Relaxed structures: Fm-3m Cu(111) on Cmcm CrB(111)

12 cells of Cu(111) on 4 of CrB(111), with [10-1] along [11-2]; the film is strained by +0.8% and −0.9% in the plane and +0.1% along its normal. The learned potential PET-MAD placed the film on the substrate, for up to three pairs of terminations. DFT then relaxed up to 6 Å on each side of the interface, with the rest of the substrate held and the rest of the film rigid, and the same atoms of each slab alone.

The interface (B48Cr48Cu72), relaxed in r2SCAN+rVV10:
168
Lattice="3.0755 4.0279 0 -10.2631 8.0559 0 0 0 35.84" pbc="T T F"
B -3.604 3.335 6.642
B 0.5 3.335 6.642
B -8.735 7.363 6.642
B -4.632 7.363 6.642
Cr -1.593 3.879 6.956
Cr 2.511 3.879 6.956
Cr -6.724 7.907 6.956
Cr -2.621 7.907 6.956
B -0.546 2.048 7.111
B -5.678 6.075 7.111
B -1.574 6.075 7.111
B -6.706 10.103 7.111
Cr -3.633 5.415 7.24
Cr 0.471 5.415 7.24
Cr -8.764 9.443 7.24
Cr -4.661 9.443 7.24
B -1.532 2.691 8.601
B -6.663 6.719 8.601
B -2.559 6.719 8.601
B -7.691 10.747 8.601
Cr -3.611 3.324 8.797
Cr 0.493 3.324 8.797
Cr -8.742 7.352 8.797
Cr -4.639 7.352 8.797
Cr -0.52 0.855 9.121
Cr -5.651 4.883 9.121
Cr -1.548 4.883 9.121
Cr -6.679 8.911 9.121
B -3.608 5.503 9.317
B 0.495 5.503 9.317
B -8.74 9.531 9.317
B -4.636 9.531 9.317
B 0.503 2.188 10.573
B -4.629 6.216 10.573
B -0.525 6.216 10.573
B -5.657 10.244 10.573
Cr -1.549 2.796 10.732
Cr -6.681 6.824 10.732
Cr -2.577 6.824 10.732
Cr -7.709 10.852 10.732
Cr -3.605 4.368 11.133
Cr 0.499 4.368 11.133
Cr -8.736 8.396 11.133
Cr -4.633 8.396 11.133
B -0.525 0.946 11.292
B -5.656 4.973 11.292
B -1.553 4.973 11.292
B -6.684 9.001 11.292
B -1.549 1.667 12.543
B -6.68 5.695 12.543
B -2.576 5.695 12.543
B -7.708 9.723 12.543
Cr 0.503 2.273 12.702
Cr -4.628 6.301 12.702
Cr -0.525 6.301 12.702
Cr -5.656 10.329 12.702
Cr -1.555 3.853 13.12
Cr 2.549 3.856 13.134
Cr -6.688 7.883 13.135
Cr -2.588 7.882 13.114
B 0.5 4.447 13.278
B -3.61 4.456 13.256
B -8.736 8.482 13.286
B -4.637 8.482 13.286
B 0.507 1.154 14.54
B -4.632 5.174 14.508
B -0.521 5.172 14.522
B -5.651 9.21 14.55
Cr -1.545 1.75 14.709
Cr -6.68 5.782 14.713
Cr -2.58 5.776 14.69
Cr -7.702 9.813 14.719
Cr -3.593 3.319 15.022
Cr 0.507 3.333 15.109
Cr -4.617 7.349 15.096
Cr -8.72 7.359 15.098
B -1.557 3.946 15.248
B -2.598 7.975 15.235
B 2.544 3.959 15.277
B -6.679 7.976 15.279
Cr 0.565 1.252 16.626
B -2.548 4.617 16.645
Cr -4.592 5.228 16.575
Cr -0.505 5.27 16.606
B -7.683 8.624 16.649
B 1.554 4.617 16.731
B -3.564 8.636 16.697
Cr -5.599 9.268 16.665
Cr -1.583 2.75 16.924
Cr -2.534 6.767 16.878
Cr -7.71 10.823 16.939
Cr -6.616 6.803 16.959
B -3.617 3.351 17.108
B 0.457 3.374 17.334
B -8.744 7.343 17.273
B -4.571 7.343 17.319
Cu -2.108 5.196 18.848
Cu -7.914 8.493 18.823
Cu -0.217 0.601 18.954
Cu 0.458 5.004 18.974
Cu -4.516 5.874 18.987
Cu -2.995 7.919 18.987
Cu 1.326 2.611 19.112
Cu -3.688 3.22 19.073
Cu -5.522 8.091 19.067
Cu -6.374 10.456 19.058
Cu -1.035 3.016 19.209
Cu -7.086 6.082 19.204
Cu -3.157 6.299 21.003
Cu -1.327 1.541 21.104
Cu -2.299 3.916 21.091
Cu -4.734 4.306 21.061
Cu -0.735 5.881 21.085
Cu -5.672 6.62 21.129
Cu -4.158 8.615 21.138
Cu -6.648 8.97 21.076
Cu -9.125 9.255 21.08
Cu -7.581 11.298 21.094
Cu 0.235 3.589 21.175
Cu -8.176 6.977 21.152
Cu -3.415 4.862 23.14
Cu -1.873 6.869 23.128
Cu -0.001 2.148 23.164
Cu -2.481 2.492 23.155
Cu 1.547 4.171 23.187
Cu -0.951 4.506 23.17
Cu -5.892 5.181 23.167
Cu -4.341 7.184 23.161
Cu -6.83 7.535 23.171
Cu -9.328 7.862 23.173
Cu -5.305 9.541 23.168
Cu -7.789 9.875 23.154
Cu -0.196 0.726 25.219
Cu 1.341 2.74 25.219
Cu -1.138 3.076 25.219
Cu -3.618 3.412 25.219
Cu 0.4 5.09 25.219
Cu -2.08 5.426 25.219
Cu -4.559 5.761 25.219
Cu -7.039 6.097 25.219
Cu -3.021 7.775 25.219
Cu -5.501 8.111 25.219
Cu -7.98 8.447 25.219
Cu -6.442 10.461 25.219
Cu -1.34 1.627 27.252
Cu 0.198 3.641 27.252
Cu -2.281 3.976 27.252
Cu -4.761 4.312 27.252
Cu -0.744 5.99 27.252
Cu -3.223 6.326 27.252
Cu -5.702 6.662 27.252
Cu -8.182 6.997 27.252
Cu -4.165 8.676 27.252
Cu -6.644 9.011 27.252
Cu -9.123 9.347 27.252
Cu -7.586 11.361 27.252
Cu 0.001 2.199 29.28
Cu -2.479 2.535 29.28
Cu 1.539 4.213 29.28
Cu -0.941 4.549 29.28
Cu -3.42 4.884 29.28
Cu -5.9 5.22 29.28
Cu -1.882 6.898 29.28
Cu -4.362 7.234 29.28
Cu -6.841 7.57 29.28
Cu -9.321 7.905 29.28
Cu -5.303 9.584 29.28
Cu -7.783 9.919 29.28

The strained slab of Fm-3m Cu(111) alone (Cu72), relaxed in r2SCAN+rVV10:
72
Lattice="3.0755 4.0279 0 -10.2631 8.0559 0 0 0 24" pbc="T T F"
Cu -0.186 0.653 6.888
Cu 1.352 2.667 6.889
Cu -1.127 3.002 6.888
Cu -3.607 3.338 6.889
Cu 0.41 5.016 6.889
Cu -2.069 5.352 6.889
Cu -4.548 5.688 6.888
Cu -7.028 6.024 6.889
Cu -3.01 7.702 6.888
Cu -5.49 8.038 6.889
Cu -7.969 8.373 6.888
Cu -6.432 10.387 6.888
Cu -1.33 1.569 8.916
Cu 0.208 3.583 8.917
Cu -2.272 3.919 8.916
Cu -4.751 4.256 8.916
Cu -0.734 5.933 8.917
Cu -3.213 6.27 8.916
Cu -5.692 6.604 8.917
Cu -8.172 6.94 8.916
Cu -4.155 8.618 8.917
Cu -6.634 8.954 8.916
Cu -9.114 9.289 8.916
Cu -7.576 11.303 8.917
Cu -0.007 2.159 10.966
Cu -2.486 2.495 10.966
Cu 1.531 4.173 10.966
Cu -0.948 4.509 10.966
Cu -3.428 4.845 10.965
Cu -5.907 5.18 10.966
Cu -1.89 6.859 10.966
Cu -4.369 7.194 10.966
Cu -6.849 7.53 10.966
Cu -9.328 7.865 10.966
Cu -5.311 9.544 10.965
Cu -7.791 9.879 10.965
Cu -0.197 0.718 13.017
Cu 1.341 2.732 13.017
Cu -1.138 3.067 13.017
Cu -3.618 3.403 13.017
Cu 0.399 5.081 13.017
Cu -2.08 5.417 13.017
Cu -4.559 5.753 13.017
Cu -7.039 6.088 13.017
Cu -3.022 7.767 13.017
Cu -5.501 8.102 13.017
Cu -7.981 8.438 13.017
Cu -6.443 10.452 13.017
Cu -1.34 1.618 15.05
Cu 0.198 3.632 15.05
Cu -2.282 3.968 15.05
Cu -4.761 4.303 15.05
Cu -0.744 5.982 15.05
Cu -3.223 6.317 15.05
Cu -5.703 6.653 15.05
Cu -8.182 6.989 15.05
Cu -4.165 8.667 15.05
Cu -6.644 9.003 15.05
Cu -9.124 9.338 15.05
Cu -7.586 11.352 15.05
Cu 0.001 2.19 17.079
Cu -2.479 2.526 17.079
Cu 1.538 4.204 17.079
Cu -0.941 4.54 17.079
Cu -3.421 4.876 17.079
Cu -5.9 5.211 17.079
Cu -1.883 6.89 17.079
Cu -4.362 7.225 17.079
Cu -6.842 7.561 17.079
Cu -9.321 7.897 17.079
Cu -5.304 9.575 17.079
Cu -7.783 9.911 17.079
